Relaxed point defects in MgSe2 (Pa-3)

Each is one defect in a periodic cell, named by the atoms that it adds and removes. Nearby atoms may have rearranged, and its site needn't be the most stable one. Unless it was free, the lattice is the bulk crystal's, which may come from another functional.

One Mg vacancy (Mg15Se32, charge -2), relaxed in r2SCAN+rVV10:
47
Lattice="6.4429 -6.4429 -6.4429 6.4429 6.4429 -6.4429 6.4429 -6.4429 6.4429" pbc="T T T"
Se 13.543 -0.691 -10.379
Mg 12.892 -3.18 -9.689
Se 10.348 -2.537 -8.98
Se 12.209 0.669 -8.955
Se 15.393 -5.763 -7.117
Se 13.582 -2.538 -7.136
Se 8.981 0.69 -7.141
Se 7.126 3.947 -7.096
Mg 9.649 -3.295 -6.478
Mg 9.618 3.243 -6.454
Se 16.817 -7.103 -5.764
Se 10.338 -0.718 -5.778
Se 5.775 2.505 -5.771
Se 12.217 -3.9 -5.733
Se 13.575 -7.142 -3.907
Se 8.978 -3.914 -3.914
Se 15.418 -3.91 -3.908
Se 7.157 -0.675 -3.9
Se 8.982 2.526 -3.908
Mg 16.13 -6.451 -3.27
Mg 6.411 -3.244 -3.303
Mg 9.591 -6.475 -3.245
Mg 3.2 0.005 -3.182
Mg 9.738 0.03 -3.207
Mg 12.919 -3.203 -3.149
Se 12.173 -5.771 -2.552
Se 10.348 -8.972 -2.544
Se 3.912 -2.536 -2.544
Se 10.353 -2.531 -2.537
Se 5.755 0.695 -2.544
Se 13.556 -8.951 -0.681
Se 8.991 -5.728 -0.675
Se 7.112 -2.547 -0.719
Se 2.512 0.657 -0.688
Mg 9.712 -9.689 0.002
Mg 6.444 -6.444 -0.004
Mg 12.886 -6.445 -0.004
Mg 9.681 -3.151 0.026
Mg 6.443 -0.002 -0.004
Se 12.205 -10.393 0.643
Se 10.348 -7.136 0.689
Se 5.748 -3.908 0.683
Se 3.935 -0.682 0.664
Se 7.121 -7.116 2.503
Se 8.981 -3.909 2.528
Mg 6.437 -3.266 3.237
Se 5.787 -5.756 3.926

One Mg vacancy (Mg15Se32, charge -1, atomic moments summing to 0.7 μB), relaxed in r2SCAN+rVV10:
47
Lattice="6.4429 -6.4429 -6.4429 6.4429 6.4429 -6.4429 6.4429 -6.4429 6.4429" pbc="T T T"
Se 13.52 -0.68 -10.42
Mg 12.89 -3.187 -9.695
Se 10.348 -2.531 -8.986
Se 15.422 -5.765 -7.112
Se 13.585 -2.531 -7.131
Se 8.983 0.687 -7.137
Se 7.12 3.939 -7.083
Mg 9.647 -3.274 -6.474
Mg 9.613 3.231 -6.456
Se 16.817 -7.111 -5.758
Se 10.346 -0.708 -5.776
Se 5.769 2.496 -5.77
Se 12.216 -3.903 -5.75
Se 13.561 -7.139 -3.922
Se 8.976 -3.909 -3.915
Se 15.42 -3.911 -3.907
Se 7.148 -0.677 -3.9
Se 13.556 -0.673 -3.919
Se 8.987 2.514 -3.9
Mg 9.598 -6.459 -3.25
Mg 16.118 -6.445 -3.254
Mg 6.41 -3.235 -3.304
Mg 3.211 -0.001 -3.198
Mg 9.731 0.013 -3.202
Mg 12.92 -3.212 -3.148
Se 10.343 -8.96 -2.552
Se 12.182 -5.769 -2.552
Se 5.774 -5.773 -2.533
Se 3.91 -2.535 -2.545
Se 10.355 -2.536 -2.537
Se 5.769 0.693 -2.53
Se 13.561 -8.942 -0.682
Se 8.984 -5.738 -0.676
Se 7.114 -2.543 -0.703
Se 2.512 0.665 -0.695
Mg 9.717 -9.677 0.004
Mg 6.444 -6.444 -0.004
Mg 12.886 -6.445 -0.004
Mg 9.683 -3.172 0.021
Mg 6.443 -0.002 -0.004
Se 12.21 -10.385 0.63
Se 10.347 -7.133 0.686
Se 5.745 -3.915 0.679
Se 3.907 -0.681 0.66
Se 8.982 -3.915 2.533
Mg 6.44 -3.259 3.243
Se 5.81 -5.767 3.967

One interstitial Mg atom (Mg17Se32, charge +2), relaxed in r2SCAN+rVV10:
49
Lattice="6.4429 -6.4429 -6.4429 6.4429 6.4429 -6.4429 6.4429 -6.4429 6.4429" pbc="T T T"
Se 13.504 -0.696 -10.37
Se 10.35 -2.517 -9.024
Se 12.174 0.706 -8.988
Se 13.584 -2.428 -7.278
Se 8.928 0.633 -7.179
Se 9.011 -5.701 -7.119
Se 7.147 3.932 -7.096
Mg 9.407 -2.982 -6.622
Mg 16.088 -3.222 -6.454
Mg 9.629 3.084 -6.485
Mg 6.408 0.031 -6.389
Mg 12.847 0.029 -6.442
Se 10.329 -0.688 -5.777
Se 12.709 -3.941 -5.726
Mg 10.772 -5.029 -4.807
Se 13.556 -7.154 -3.964
Se 15.432 -3.865 -3.886
Se 8.872 -3.796 -3.914
Se 7.114 -0.697 -3.902
Se 8.948 2.496 -3.945
Mg 16.104 -6.419 -3.273
Mg 9.668 0.004 -3.253
Mg 6.406 3.179 -3.281
Mg 6.298 -3.178 -3.232
Mg 13.003 -3.105 -3.148
Mg 9.415 -6.772 -2.919
Se 12.12 -5.737 -2.673
Se 10.381 -9.108 -2.559
Se 10.371 -2.515 -2.564
Se 3.885 -2.497 -2.488
Se 5.75 0.688 -2.54
Se 13.404 -8.915 -0.763
Se 7.153 -2.609 -0.744
Se 9.047 0.688 -0.748
Se 8.949 -5.713 -0.623
Mg 6.606 -0.115 -0.141
Mg 9.679 -3.183 -0.001
Se 5.734 -3.903 0.65
Se 12.18 -3.906 0.649
Se 3.904 -0.786 0.628
Se 12.175 -10.347 0.678
Se 10.341 -7.136 0.669
Se 10.366 -0.679 0.663
Se 7.157 -7.1 2.509
Se 8.979 -3.908 2.514
Mg 6.455 -3.261 3.145
Mg 9.682 -6.425 3.191
Se 5.765 -5.753 3.876
Mg 6.428 -6.409 6.401

One interstitial Mg atom (Mg17Se32, charge +1, atomic moments summing to 0.6 μB), relaxed in r2SCAN+rVV10:
49
Lattice="6.4429 -6.4429 -6.4429 6.4429 6.4429 -6.4429 6.4429 -6.4429 6.4429" pbc="T T T"
Se 13.417 -0.634 -10.547
Se 10.365 -2.496 -9.014
Se 13.7 -2.381 -7.299
Se 8.971 0.657 -7.174
Mg 9.683 -3.164 -6.499
Mg 9.63 3.125 -6.528
Mg 6.486 -0.02 -6.369
Se 16.824 -7.044 -5.818
Se 10.376 -0.672 -5.8
Se 12.117 -3.983 -5.714
Mg 10.661 -5.48 -4.227
Se 13.605 -7.114 -3.966
Se 15.432 -3.888 -3.98
Se 8.987 2.54 -3.973
Se 8.87 -3.769 -3.918
Se 7.141 -0.682 -3.905
Mg 16.118 -6.414 -3.275
Mg 12.941 -3.179 -3.283
Mg 9.677 0.026 -3.275
Mg 6.417 3.24 -3.268
Mg 6.336 -3.166 -3.237
Se 10.488 -9.073 -2.626
Se 5.742 -5.711 -2.585
Se 3.866 -2.508 -2.57
Se 10.368 -2.487 -2.576
Se 5.762 0.728 -2.586
Mg 8.739 -7.306 -2.367
Se 12.369 -5.751 -2.445
Se 2.533 0.722 -0.762
Se 8.979 0.728 -0.751
Se 13.585 -8.955 -0.74
Se 7.147 -2.51 -0.735
Se 13.579 -2.496 -0.732
Se 9.024 -5.59 -0.584
Mg 9.67 -9.661 -0.052
Mg 6.469 0.032 -0.097
Mg 6.444 -6.417 -0.014
Mg 9.723 -3.07 -0.021
Se 3.882 -0.796 0.488
Se 12.21 -10.316 0.635
Se 5.762 -3.875 0.628
Se 12.217 -3.888 0.627
Se 10.378 -7.108 0.66
Se 7.15 -7.113 2.477
Se 9.045 -3.877 2.465
Mg 6.574 -3.22 3.129
Mg 9.677 -6.414 3.17
Se 5.769 -5.706 3.796
Mg 6.422 -6.364 6.264

One interstitial Se atom (Mg16Se33, charge +2), relaxed in r2SCAN+rVV10:
49
Lattice="6.4429 -6.4429 -6.4429 6.4429 6.4429 -6.4429 6.4429 -6.4429 6.4429" pbc="T T T"
Se 13.577 -0.75 -10.033
Mg 9.655 0.054 -9.568
Se 10.36 -2.499 -8.976
Se 13.533 -2.488 -7.155
Se 15.416 -5.734 -7.145
Se 7.199 -2.446 -7.122
Se 9.004 0.736 -7.081
Se 7.224 3.754 -7.143
Mg 15.972 -3.195 -6.505
Mg 12.935 -6.42 -6.409
Mg 9.762 -3.116 -6.395
Mg 6.481 0.059 -6.422
Se 12.232 -3.896 -5.755
Se 10.412 -7.108 -5.715
Se 16.642 -7.141 -5.664
Se 10.374 -0.641 -5.729
Se 5.742 2.533 -5.736
Se 7.307 -5.622 -5.649
Se 13.614 -7.08 -3.875
Se 9.013 -3.878 -3.885
Se 15.468 -3.889 -3.93
Se 7.138 -0.669 -3.906
Se 8.959 2.586 -3.9
Mg 9.628 0.015 -3.25
Mg 12.933 -9.558 -3.225
Mg 12.897 -3.246 -3.249
Mg 6.384 3.093 -3.187
Mg 9.752 -6.387 -3.138
Mg 6.499 -3.133 -3.115
Se 10.366 -8.959 -2.53
Se 12.237 -5.726 -2.503
Se 3.919 -2.518 -2.52
Se 10.388 -2.493 -2.496
Se 5.734 0.642 -2.503
Se 5.742 -5.673 -2.438
Se 2.876 0.759 -0.83
Se 8.992 -5.76 -0.656
Mg 12.247 -0.633 -0.651
Se 7.161 -2.501 -0.642
Mg 3.325 -3.22 0.042
Mg 9.64 -3.247 0.015
Mg 6.46 -6.404 0.058
Se 10.399 -7.16 0.644
Se 12.147 -10.1 0.71
Se 5.807 -3.872 0.735
Se 7.147 -7.143 2.537
Se 8.99 -3.919 2.582
Mg 9.7 -6.5 3.077
Se 5.73 -5.65 3.742

One interstitial Se atom (Mg16Se33, charge -2), relaxed in r2SCAN+rVV10:
49
Lattice="6.4429 -6.4429 -6.4429 6.4429 6.4429 -6.4429 6.4429 -6.4429 6.4429" pbc="T T T"
Se 13.585 -0.707 -10.355
Mg 9.714 0.118 -9.699
Mg 12.81 -3.264 -9.577
Se 10.296 -2.394 -9.104
Se 13.714 -2.478 -7.147
Se 8.978 0.696 -7.126
Se 7.178 3.948 -7.009
Se 10.724 -4.802 -6.617
Mg 9.203 -2.874 -6.624
Mg 19.29 -6.42 -6.419
Mg 16.11 -3.29 -6.383
Mg 6.401 0.07 -6.365
Mg 9.715 3.132 -6.333
Se 10.379 -0.689 -5.786
Se 5.715 -3.88 -5.712
Se 5.736 2.552 -5.716
Se 12.85 -3.956 -5.51
Se 7.117 -0.689 -3.959
Se 8.946 -3.96 -3.927
Se 13.527 -0.699 -3.903
Se 13.689 -7.148 -3.753
Se 15.44 -3.807 -3.831
Se 8.889 2.455 -3.798
Mg 9.749 -6.574 -3.31
Mg 6.457 -3.134 -3.223
Mg 9.553 -0.061 -3.246
Mg 12.941 -3.136 -3.027
Se 10.342 -2.557 -2.599
Se 12.066 0.665 -2.605
Se 5.79 -5.74 -2.543
Se 12.229 -5.711 -2.536
Se 10.341 -9.15 -2.414
Se 3.966 -2.468 -2.415
Se 5.657 0.72 -2.285
Se 2.073 0.939 -1.041
Se 13.228 -8.841 -0.803
Se 9.058 -5.771 -0.756
Se 7.171 -2.629 -0.687
Se 8.935 0.59 -0.697
Mg 9.7 -3.215 -0.064
Mg 6.547 -6.51 -0.043
Mg 6.358 -0.252 0.161
Se 5.876 -4.121 0.633
Se 10.372 -0.69 0.679
Se 10.333 -7.095 0.752
Se 4.147 -1.223 1.026
Se 8.961 -3.799 2.402
Mg 6.342 -3.253 3.097
Mg 9.615 -6.386 3.269

One interstitial Se atom (Mg16Se33, charge -4), loosely relaxed in r2SCAN+rVV10:
49
Lattice="6.4429 -6.4429 -6.4429 6.4429 6.4429 -6.4429 6.4429 -6.4429 6.4429" pbc="T T T"
Se 13.555 -0.888 -10.156
Mg 9.707 0.191 -9.603
Se 10.443 -2.381 -9.318
Se 12.26 0.556 -8.771
Se 13.612 -2.582 -7.051
Se 9.118 0.885 -7.068
Se 7.169 3.909 -7.014
Mg 9.555 -2.904 -6.736
Mg 6.548 0.036 -6.498
Mg 12.664 -6.398 -6.389
Mg 16.083 -3.361 -6.345
Se 7.748 -5.053 -6.245
Se 10.402 -0.618 -5.739
Se 5.766 2.472 -5.727
Se 12.131 -3.778 -5.641
Se 10.601 -7.468 -5.39
Se 8.916 -4.049 -4.186
Se 13.691 -6.854 -3.953
Se 7.22 -0.777 -4.006
Se 15.279 -3.819 -3.766
Se 13.542 -0.673 -3.779
Se 8.991 2.469 -3.796
Mg 9.686 -6.515 -3.285
Mg 6.439 -3.279 -3.292
Mg 12.919 -9.412 -3.242
Mg 9.671 -0.082 -3.155
Mg 12.767 -3.153 -3.097
Mg 6.448 3.052 -3.118
Se 12.177 -5.671 -2.547
Se 10.355 -2.499 -2.456
Se 3.872 -2.427 -2.497
Se 5.69 0.558 -2.519
Se 10.364 -9.114 -2.338
Se 3.318 1.163 -1.182
Se 13.69 -8.565 -0.988
Se 7.082 -2.608 -0.75
Se 9.005 -5.834 -0.732
Se 8.814 0.631 -0.712
Mg 9.622 -3.287 -0.132
Mg 6.538 -6.533 0.103
Mg 3.358 -3.15 0.134
Mg 12.41 -0.351 0.289
Se 10.412 -7.181 0.65
Se 5.896 -4.038 0.741
Se 9.938 -0.832 0.805
Se 11.787 -10.759 1.083
Se 8.947 -3.797 2.354
Mg 9.612 -6.387 3.036
Se 5.739 -5.657 3.981

One interstitial Se atom (Mg16Se33, charge +1, atomic moments summing to 0.7 μB), relaxed in r2SCAN+rVV10:
49
Lattice="6.4429 -6.4429 -6.4429 6.4429 6.4429 -6.4429 6.4429 -6.4429 6.4429" pbc="T T T"
Se 13.474 -0.752 -9.88
Mg 9.618 0.069 -9.566
Se 10.343 -2.483 -8.984
Se 15.434 -5.713 -7.153
Se 7.18 3.773 -7.166
Se 7.157 -2.517 -7.106
Se 13.536 -2.495 -7.141
Se 8.972 0.737 -7.066
Mg 16.021 -3.17 -6.488
Mg 12.972 -6.411 -6.446
Mg 9.734 -3.14 -6.405
Mg 6.463 0.007 -6.43
Se 16.65 -7.127 -5.664
Se 12.235 -3.894 -5.736
Se 10.363 -0.65 -5.741
Se 7.615 -5.939 -5.435
Se 13.606 -7.08 -3.889
Se 9.015 -3.904 -3.884
Se 15.428 -3.881 -3.929
Se 7.185 -0.68 -3.938
Se 8.945 2.604 -3.914
Mg 9.65 0.022 -3.254
Mg 12.929 -9.555 -3.212
Mg 9.732 -6.387 -3.177
Mg 6.468 -3.158 -3.207
Mg 12.867 -3.234 -3.24
Mg 6.36 3.066 -3.177
Se 10.349 -8.932 -2.549
Se 12.221 -5.736 -2.513
Se 3.903 -2.518 -2.537
Se 10.385 -2.468 -2.5
Se 5.742 0.605 -2.542
Se 5.642 -5.633 -2.359
Se 2.973 0.811 -0.906
Se 8.985 -5.712 -0.664
Se 7.152 -2.512 -0.682
Mg 12.351 -0.468 -0.518
Mg 3.29 -3.196 0.018
Mg 9.649 -3.217 -0.006
Mg 6.455 -6.379 0.069
Se 10.371 -7.141 0.628
Se 4.05 -0.661 0.633
Se 12.101 -10.177 0.703
Se 12.182 -3.92 0.696
Se 5.792 -3.838 0.738
Se 7.144 -7.129 2.533
Se 8.983 -3.893 2.554
Mg 9.704 -6.488 3.068
Se 5.741 -5.649 3.762

One interstitial Se atom (Mg16Se33, charge -1, atomic moments summing to 0.6 μB), loosely relaxed in r2SCAN+rVV10:
49
Lattice="6.4429 -6.4429 -6.4429 6.4429 6.4429 -6.4429 6.4429 -6.4429 6.4429" pbc="T T T"
Mg 9.715 0.087 -9.621
Se 10.346 -2.442 -9.017
Se 13.635 -2.562 -7.112
Se 8.984 0.764 -7.118
Se 7.152 4.012 -6.995
Se 10.301 -5.106 -6.864
Mg 16.105 -3.259 -6.387
Mg 6.461 0.039 -6.399
Mg 12.969 -6.552 -6.285
Mg 19.177 -6.448 -6.316
Mg 9.425 -2.827 -6.344
Se 10.419 -0.553 -5.755
Se 16.752 -7.136 -5.707
Se 5.749 -3.888 -5.702
Se 5.755 2.511 -5.712
Se 12.533 -3.936 -5.529
Se 10.656 -7.432 -5.425
Se 7.158 -0.692 -3.957
Se 13.43 -0.727 -4.022
Se 7.156 -7.147 -3.88
Se 9.006 -3.921 -3.873
Se 8.938 2.537 -3.852
Se 15.442 -3.857 -3.84
Se 13.703 -7.158 -3.732
Mg 9.743 -6.508 -3.213
Mg 6.5 -3.15 -3.208
Mg 9.558 -0.014 -3.234
Mg 6.381 3.133 -3.152
Mg 12.966 -3.159 -3.043
Se 12.037 0.654 -2.654
Se 5.804 -5.719 -2.537
Se 12.261 -5.729 -2.493
Se 3.98 -2.484 -2.504
Se 10.364 -2.514 -2.521
Se 10.36 -9.069 -2.438
Se 5.647 0.598 -2.392
Se 1.855 0.569 -1.278
Se 13.435 -8.935 -0.736
Se 9.029 -5.759 -0.719
Se 7.193 -2.571 -0.675
Se 8.971 0.67 -0.671
Mg 6.513 -6.465 -0.084
Mg 3.267 -3.166 0.039
Mg 9.717 -3.226 -0.014
Se 10.373 -7.14 0.664
Se 5.844 -3.997 0.658
Se 9.004 -3.826 2.464
Mg 9.607 -6.48 3.081
Mg 6.426 -3.28 3.179

One interstitial Se atom (Mg16Se33, charge -3, atomic moments summing to 0.6 μB), relaxed in r2SCAN+rVV10:
49
Lattice="6.4429 -6.4429 -6.4429 6.4429 6.4429 -6.4429 6.4429 -6.4429 6.4429" pbc="T T T"
Se 13.539 -0.85 -10.183
Mg 9.666 0.127 -9.573
Se 10.458 -2.454 -9.187
Se 12.232 0.562 -8.784
Se 13.615 -2.558 -7.067
Se 9.116 0.887 -7.062
Se 7.166 3.917 -7.039
Mg 9.592 -2.975 -6.656
Mg 6.526 0.077 -6.516
Mg 12.792 -6.412 -6.421
Mg 16.09 -3.299 -6.384
Se 7.629 -4.964 -6.276
Se 12.158 -3.81 -5.685
Se 10.394 -0.616 -5.732
Se 5.765 2.505 -5.727
Se 10.55 -7.339 -5.527
Se 8.884 -3.999 -4.181
Se 13.645 -6.923 -3.956
Se 7.194 -0.763 -3.996
Se 15.277 -3.848 -3.784
Se 13.553 -0.674 -3.79
Se 9.013 2.489 -3.832
Mg 9.646 -6.458 -3.293
Mg 6.407 -3.292 -3.273
Mg 9.679 -0.088 -3.175
Mg 12.977 -9.489 -3.141
Mg 12.766 -3.159 -3.126
Mg 6.483 3.089 -3.142
Se 12.151 -5.681 -2.579
Se 5.755 0.574 -2.566
Se 3.867 -2.474 -2.505
Se 10.341 -2.524 -2.464
Se 10.378 -9.041 -2.417
Se 13.752 -8.508 -0.953
Se 3.265 0.92 -1.035
Se 8.984 -5.814 -0.715
Se 7.096 -2.597 -0.738
Se 8.875 0.637 -0.704
Mg 9.622 -3.3 -0.099
Mg 6.509 -6.497 0.113
Mg 3.35 -3.154 0.105
Mg 12.405 -0.34 0.245
Se 10.416 -7.172 0.627
Se 5.877 -3.968 0.779
Se 9.965 -0.844 0.811
Se 11.753 -10.709 1.077
Se 8.991 -3.868 2.455
Mg 9.665 -6.448 3.051
Se 5.729 -5.687 3.974

Mg in place of one Se atom (Mg17Se31, charge +2), relaxed in r2SCAN+rVV10:
48
Lattice="6.4429 -6.4429 -6.4429 6.4429 6.4429 -6.4429 6.4429 -6.4429 6.4429" pbc="T T T"
Se 10.48 -2.436 -9.192
Se 13.59 -2.478 -7.162
Se 7.259 -2.497 -7.077
Se 9.028 0.738 -7.143
Se 9.031 -5.564 -6.887
Mg 9.965 -2.975 -6.766
Mg 12.951 -6.421 -6.399
Mg 16.033 -3.234 -6.35
Mg 6.494 0.063 -6.42
Mg 9.628 3.244 -6.361
Se 12.239 -3.888 -5.811
Se 10.394 -0.623 -5.764
Se 10.393 -7.091 -5.637
Se 6.001 -3.863 -5.562
Mg 8.342 -4.551 -4.545
Se 13.624 -7.146 -3.866
Se 7.319 -6.899 -3.862
Se 15.35 -3.859 -3.862
Se 7.076 -0.656 -3.884
Se 13.567 -0.721 -3.864
Se 9.024 2.462 -3.858
Mg 16.132 -6.359 -3.262
Mg 12.679 -3.204 -3.242
Mg 9.644 -0.204 -3.203
Mg 6.534 3.151 -3.23
Se 9.864 -3.022 -3.023
Mg 6.121 -2.927 -2.972
Mg 9.917 -6.782 -2.928
Se 12.264 -5.764 -2.502
Se 5.808 -5.631 -2.502
Se 5.724 0.705 -2.484
Se 12.167 0.666 -2.544
Se 10.455 -9.203 -2.403
Se 3.697 -2.406 -2.44
Se 9.006 -5.81 -0.654
Se 13.543 -2.54 -0.725
Se 9.018 0.68 -0.71
Se 7.126 -2.498 -0.622
Mg 9.687 -3.244 -0.208
Mg 12.822 -0.064 -0.066
Mg 6.472 -6.399 0.064
Se 10.407 -7.17 0.698
Se 5.75 -3.87 0.734
Se 12.173 -3.874 0.678
Se 10.346 -0.731 0.657
Se 9.036 -3.87 2.464
Mg 9.662 -6.357 3.142
Mg 6.537 -3.262 3.241

Mg in place of one Se atom (Mg17Se31, charge -2), loosely relaxed in r2SCAN+rVV10:
48
Lattice="6.4429 -6.4429 -6.4429 6.4429 6.4429 -6.4429 6.4429 -6.4429 6.4429" pbc="T T T"
Se 13.537 -0.79 -10.371
Se 10.321 -2.497 -8.977
Se 13.601 -2.573 -7.124
Se 9.038 0.652 -7.134
Se 7.202 3.831 -7.045
Se 8.936 -5.628 -6.927
Mg 12.811 -6.287 -6.47
Mg 6.496 -0.223 -6.463
Mg 9.539 -2.955 -6.399
Mg 9.647 3.144 -6.296
Se 10.675 -0.569 -5.912
Se 5.817 -4.012 -5.801
Se 10.346 -7.113 -5.701
Se 16.803 -7.148 -5.718
Se 12.146 -3.815 -5.686
Se 5.84 2.382 -5.727
Se 7.972 -1.626 -4.408
Se 13.571 -7.146 -3.96
Se 8.933 2.353 -3.858
Se 15.366 -3.919 -3.846
Mg 5.626 -1.68 -3.741
Mg 16.109 -6.429 -3.238
Mg 9.829 -0.215 -3.202
Mg 6.361 3.056 -3.151
Mg 9.709 -6.769 -3.144
Mg 12.88 -3.209 -3.149
Mg 3.205 0.109 -3.133
Se 5.767 -5.635 -2.753
Mg 8.082 -3.604 -2.73
Se 10.373 -9.191 -2.516
Se 12.191 -5.837 -2.53
Se 10.51 -2.611 -2.474
Se 5.679 0.625 -2.466
Se 3.717 -2.559 -2.34
Se 8.866 -5.45 -1.177
Se 13.461 -9.139 -0.951
Se 9.004 0.637 -0.692
Se 7.125 -2.344 -0.623
Mg 6.644 -6.36 -0.276
Mg 9.826 -3.24 -0.05
Mg 12.88 -0.08 -0.014
Mg 9.751 -9.666 0.103
Se 5.801 -3.915 0.573
Se 10.56 -7.297 0.906
Se 7.199 -7.123 2.463
Se 9.017 -3.885 2.476
Mg 6.453 -3.303 3.04
Se 5.832 -5.776 3.859

Mg in place of one Se atom (Mg17Se31, charge -4), relaxed in r2SCAN+rVV10:
48
Lattice="6.4429 -6.4429 -6.4429 6.4429 6.4429 -6.4429 6.4429 -6.4429 6.4429" pbc="T T T"
Se 13.47 -0.695 -10.494
Mg 12.894 -3.274 -9.49
Se 10.303 -2.442 -9.096
Se 12.051 0.646 -9.12
Se 13.702 -2.405 -7.215
Se 15.302 -5.696 -7.071
Se 8.957 0.599 -7.054
Se 7.265 3.791 -7
Mg 9.611 -3.11 -6.678
Mg 12.578 -6.111 -6.416
Mg 9.697 3.062 -6.375
Mg 6.476 -0.297 -6.132
Se 10.631 -0.662 -5.914
Se 5.821 2.419 -5.692
Se 16.666 -7.004 -5.621
Se 11.315 -4.094 -5.105
Se 7.839 -1.64 -4.154
Se 13.472 -7.055 -3.939
Se 15.318 -3.889 -3.891
Se 8.984 2.417 -3.891
Mg 9.434 -3.52 -3.472
Mg 3.403 0.013 -3.27
Mg 9.729 -6.759 -3.185
Mg 15.932 -6.385 -3.189
Mg 6.171 -3.224 -3.153
Mg 9.761 -0.07 -3.22
Mg 12.833 -3.203 -3.131
Se 10.461 -9.149 -2.573
Se 3.775 -2.571 -2.433
Se 5.713 0.777 -2.439
Se 12.225 -5.897 -2.264
Se 10.805 -2.084 -2.079
Se 8.776 -5.091 -1.574
Se 13.498 -9.109 -0.857
Se 6.979 -2.254 -0.665
Se 2.404 0.597 -0.691
Mg 6.76 -6.413 -0.304
Mg 9.684 -3.127 -0.052
Mg 12.747 -0.139 -0.147
Mg 9.615 -9.5 0.019
Se 12.178 -10.494 0.573
Se 5.834 -3.941 0.576
Se 3.77 -0.822 0.662
Se 10.481 -7.212 0.804
Se 7.213 -7.072 2.415
Se 9.007 -3.908 2.435
Mg 6.511 -3.203 3.032
Se 5.892 -5.631 3.774

Mg in place of one Se atom (Mg17Se31, charge +1, atomic moments summing to 0.6 μB), relaxed in r2SCAN+rVV10:
48
Lattice="6.4429 -6.4429 -6.4429 6.4429 6.4429 -6.4429 6.4429 -6.4429 6.4429" pbc="T T T"
Mg 9.711 0.108 -9.69
Se 10.5 -2.411 -9.247
Se 8.873 -5.417 -7.18
Se 13.585 -2.494 -7.148
Se 7.159 -2.392 -7.096
Se 9.034 0.789 -7.109
Mg 9.844 -2.96 -6.879
Mg 6.476 0.105 -6.383
Mg 12.859 -6.447 -6.316
Mg 16.042 -3.26 -6.307
Se 12.166 -3.872 -5.829
Se 10.369 -0.651 -5.782
Se 6.074 -3.852 -5.537
Se 10.422 -7.118 -5.435
Mg 8.57 -4.782 -4.696
Se 7.315 -6.915 -3.866
Se 7.064 -0.65 -3.867
Se 13.554 -0.739 -3.871
Se 13.672 -7.137 -3.811
Se 15.363 -3.851 -3.833
Se 9.026 2.457 -3.835
Mg 12.658 -3.21 -3.252
Mg 9.611 -0.22 -3.214
Mg 6.545 3.148 -3.22
Se 9.841 -3.057 -3.045
Mg 6.216 -2.987 -2.996
Mg 9.966 -6.862 -2.875
Se 12.109 0.654 -2.606
Se 12.289 -5.754 -2.468
Se 5.799 -5.651 -2.502
Se 5.727 0.707 -2.45
Se 3.759 -2.405 -2.44
Se 10.474 -9.279 -2.334
Se 9.005 -5.824 -0.657
Se 13.56 -2.519 -0.736
Se 8.961 0.662 -0.693
Se 7.109 -2.491 -0.606
Mg 9.682 -3.227 -0.241
Mg 12.858 -0.007 -0.14
Mg 6.465 -6.426 0.055
Mg 3.241 -3.109 0.143
Se 10.367 -0.711 0.633
Se 12.176 -3.839 0.669
Se 10.38 -7.155 0.754
Se 5.785 -3.912 0.752
Se 9.05 -3.832 2.398
Mg 9.63 -6.321 3.232
Mg 6.555 -3.268 3.249

Mg in place of one Se atom (Mg17Se31, charge -1, atomic moments summing to 0.6 μB), loosely relaxed in r2SCAN+rVV10:
48
Lattice="6.4429 -6.4429 -6.4429 6.4429 6.4429 -6.4429 6.4429 -6.4429 6.4429" pbc="T T T"
Se 13.616 -0.746 -10.359
Mg 9.682 0.039 -9.672
Se 10.337 -2.479 -8.978
Se 13.586 -2.575 -7.134
Se 9.061 0.676 -7.148
Se 7.184 3.845 -7.065
Se 8.923 -5.608 -6.911
Mg 12.811 -6.302 -6.487
Mg 6.541 -0.191 -6.504
Mg 16.135 -3.272 -6.411
Mg 9.539 -2.963 -6.411
Mg 9.64 3.177 -6.313
Se 10.652 -0.582 -5.911
Se 10.346 -7.104 -5.71
Se 16.82 -7.123 -5.707
Se 12.142 -3.826 -5.7
Se 5.852 2.398 -5.724
Se 7.953 -1.644 -4.414
Se 13.58 -7.148 -3.971
Se 15.37 -3.919 -3.878
Se 8.925 2.348 -3.878
Mg 5.633 -1.632 -3.732
Mg 12.868 -3.226 -3.165
Mg 9.814 -0.254 -3.21
Mg 6.379 3.065 -3.159
Mg 9.756 -6.78 -3.128
Mg 3.161 0.147 -3.087
Se 5.922 -5.566 -2.692
Mg 8.022 -3.659 -2.723
Se 12.212 -5.824 -2.551
Se 10.37 -9.213 -2.534
Se 10.447 -2.715 -2.479
Se 5.655 0.631 -2.491
Se 3.706 -2.525 -2.395
Se 13.456 -9.121 -0.965
Se 8.963 -5.587 -0.941
Se 8.997 0.609 -0.711
Se 7.147 -2.392 -0.618
Mg 6.631 -6.399 -0.176
Mg 9.834 -3.2 -0.006
Mg 12.881 -0.049 -0.005
Se 12.209 -10.396 0.617
Se 5.785 -3.926 0.579
Se 10.495 -7.266 0.788
Se 7.19 -7.144 2.49
Se 9.02 -3.861 2.481
Mg 6.439 -3.308 3.039
Se 5.806 -5.795 3.866
